Relaxed surfaces of ThPd5Ag2 (I4/mmm)

Miller indices refer to the conventional cell with roughly a = 4.2 Å, c = 15.6 Å. A slab's termination, or an adsorbate's site, needn't be the most stable one. Unless it was free, the lattice is the bulk crystal's, which may come from another functional.

A (001) slab (4 Ag, 10 Pd and 2 Th atoms), relaxed in r2SCAN+rVV10 with the first 8 atoms held:
16
Lattice="4.19 0 0 0 4.19 0 0 0 29.2101" pbc="T T F"
Th 0 0 11.694
Pd 2.095 2.095 11.694
Pd 2.095 0 13.678
Pd 0 2.095 13.678
Ag 2.095 2.095 15.532
Ag 0 0 15.577
Pd 2.095 0 17.431
Pd 0 2.095 17.431
Ag 0 0 7.809
Ag 2.095 2.095 7.885
Pd 2.095 0 9.714
Pd 0 2.095 9.714
Pd 0 0 19.409
Th 2.095 2.095 19.468
Pd 2.095 0 21.368
Pd 0 2.095 21.368

A (114) slab (10 Ag, 25 Pd and 5 Th atoms), relaxed in r2SCAN+rVV10:
40
Lattice="5.9255 0 0 2.9628 9.7334 0 0 0 25.0877" pbc="T T F"
Th 5.926 4.342 7.777
Ag 5.926 9.103 7.778
Pd 1.464 1.828 7.852
Pd 4.462 1.828 7.852
Pd 2.963 4.287 7.909
Ag 2.963 9.124 7.863
Pd 4.462 6.67 7.955
Pd 7.389 6.67 7.955
Pd 1.49 0.007 10.151
Pd 4.436 0.007 10.151
Th 2.963 2.495 10.171
Pd 5.926 2.5 10.181
Pd 4.48 4.949 10.237
Pd 7.371 4.949 10.237
Ag 2.963 7.316 10.204
Ag 5.926 7.383 10.203
Pd 2.963 0.715 12.544
Th 5.926 0.715 12.544
Ag 2.963 5.589 12.541
Ag 5.926 5.575 12.546
Pd 4.444 7.974 12.514
Pd 7.407 7.974 12.514
Pd 1.481 3.19 12.574
Pd 4.444 3.19 12.574
Pd 1.49 1.423 14.936
Pd 4.436 1.423 14.936
Ag 2.963 3.78 14.885
Ag 5.926 3.848 14.884
Pd 4.409 6.215 14.85
Pd 7.442 6.215 14.85
Pd 2.963 8.664 14.907
Th 5.926 8.669 14.917
Pd 1.499 4.493 17.133
Pd 4.426 4.493 17.133
Ag 5.926 2.039 17.225
Pd 5.926 6.876 17.178
Pd 4.427 9.336 17.236
Pd 7.424 9.336 17.236
Ag 2.963 2.06 17.31
Th 2.963 6.821 17.311

A (116) slab (12 Ag, 30 Pd and 6 Th atoms), relaxed in r2SCAN+rVV10:
48
Lattice="5.9255 0 0 0 11.7741 0 0 0 27.2441" pbc="T T F"
Ag 0 2.709 8.029
Pd 1.486 5.03 8.289
Pd 4.44 5.03 8.289
Th 0 7.403 8.701
Pd 2.963 7.358 8.856
Pd 1.456 9.645 9.356
Pd 4.469 9.645 9.356
Ag 0 0.269 9.596
Ag 2.963 0.242 9.692
Pd 1.54 2.604 10.228
Pd 4.386 2.604 10.228
Pd 0 5.05 10.691
Th 2.963 5.099 10.718
Pd 1.43 7.477 11.251
Pd 4.496 7.477 11.251
Ag 2.963 9.792 11.674
Ag 0 9.884 11.701
Pd 1.489 0.416 12.09
Pd 4.436 0.416 12.09
Th 0 2.813 12.631
Pd 2.963 2.848 12.702
Pd 1.464 5.249 13.181
Pd 4.461 5.249 13.181
Ag 0 7.6 13.634
Ag 2.963 7.593 13.61
Pd 1.499 9.944 14.063
Pd 4.427 9.944 14.063
Pd 0 0.571 14.542
Th 2.963 0.606 14.614
Pd 1.473 3.003 15.155
Pd 4.452 3.003 15.155
Ag 2.963 5.309 15.543
Ag 0 5.401 15.57
Pd 1.533 7.716 15.993
Pd 4.393 7.716 15.993
Th 0 10.094 16.526
Pd 2.963 10.143 16.553
Pd 1.423 0.814 17.017
Pd 4.502 0.814 17.017
Ag 2.963 3.15 17.648
Ag 0 3.176 17.552
Pd 1.507 5.547 17.888
Pd 4.419 5.547 17.888
Pd 0 7.835 18.388
Th 2.963 7.79 18.544
Pd 1.477 10.162 18.956
Pd 4.448 10.162 18.956
Ag 2.963 0.71 19.215

A (112) slab (16 Ag, 40 Pd and 8 Th atoms), relaxed in r2SCAN+rVV10:
64
Lattice="5.9255 0 0 0 16.5415 0 0 0 26.7008" pbc="T T F"
Ag 0 10.612 7.895
Ag 2.963 10.793 7.98
Pd 1.49 8.412 8.693
Pd 4.435 8.412 8.693
Pd 1.486 16.514 8.665
Pd 4.44 16.514 8.665
Th 0 6.155 9.136
Th 0 14.307 9.083
Pd 2.963 14.219 9.211
Pd 2.963 6.128 9.289
Pd 1.457 3.8 9.859
Pd 4.468 3.8 9.859
Pd 1.421 11.966 9.9
Pd 4.505 11.966 9.9
Ag 0 1.493 10.491
Ag 2.963 1.483 10.487
Ag 0 9.711 10.663
Ag 2.963 9.692 10.664
Pd 1.462 15.705 11.278
Pd 4.463 15.705 11.278
Pd 1.459 7.426 11.365
Pd 4.467 7.426 11.365
Pd 0 13.34 11.939
Th 2.963 13.354 11.942
Pd 0 5.082 11.966
Th 2.963 5.057 11.96
Pd 1.473 2.686 12.597
Pd 4.452 2.686 12.597
Pd 1.478 10.965 12.688
Pd 4.447 10.965 12.688
Ag 0 0.407 13.304
Ag 2.963 0.444 13.29
Ag 0 8.668 13.411
Ag 2.963 8.706 13.397
Pd 1.485 14.689 14.012
Pd 4.441 14.689 14.012
Pd 1.489 6.427 14.103
Pd 4.436 6.427 14.103
Pd 2.963 4.03 14.735
Th 0 4.056 14.741
Th 0 12.299 14.759
Pd 2.963 12.314 14.762
Pd 1.504 1.687 15.336
Pd 4.422 1.687 15.336
Pd 1.5 9.949 15.423
Pd 4.425 9.949 15.423
Ag 2.963 15.943 16.038
Ag 0 15.961 16.037
Ag 0 7.629 16.214
Ag 2.963 7.62 16.21
Pd 1.506 5.312 16.841
Pd 4.42 5.312 16.841
Pd 1.542 13.687 16.801
Pd 4.384 13.687 16.801
Pd 0 2.984 17.412
Pd 0 11.435 17.49
Th 2.963 2.957 17.565
Th 2.963 11.347 17.618
Pd 1.473 0.7 18.008
Pd 4.453 0.7 18.008
Pd 1.477 9.14 18.036
Pd 4.448 9.14 18.036
Ag 0 14.861 18.721
Ag 2.963 15.042 18.806
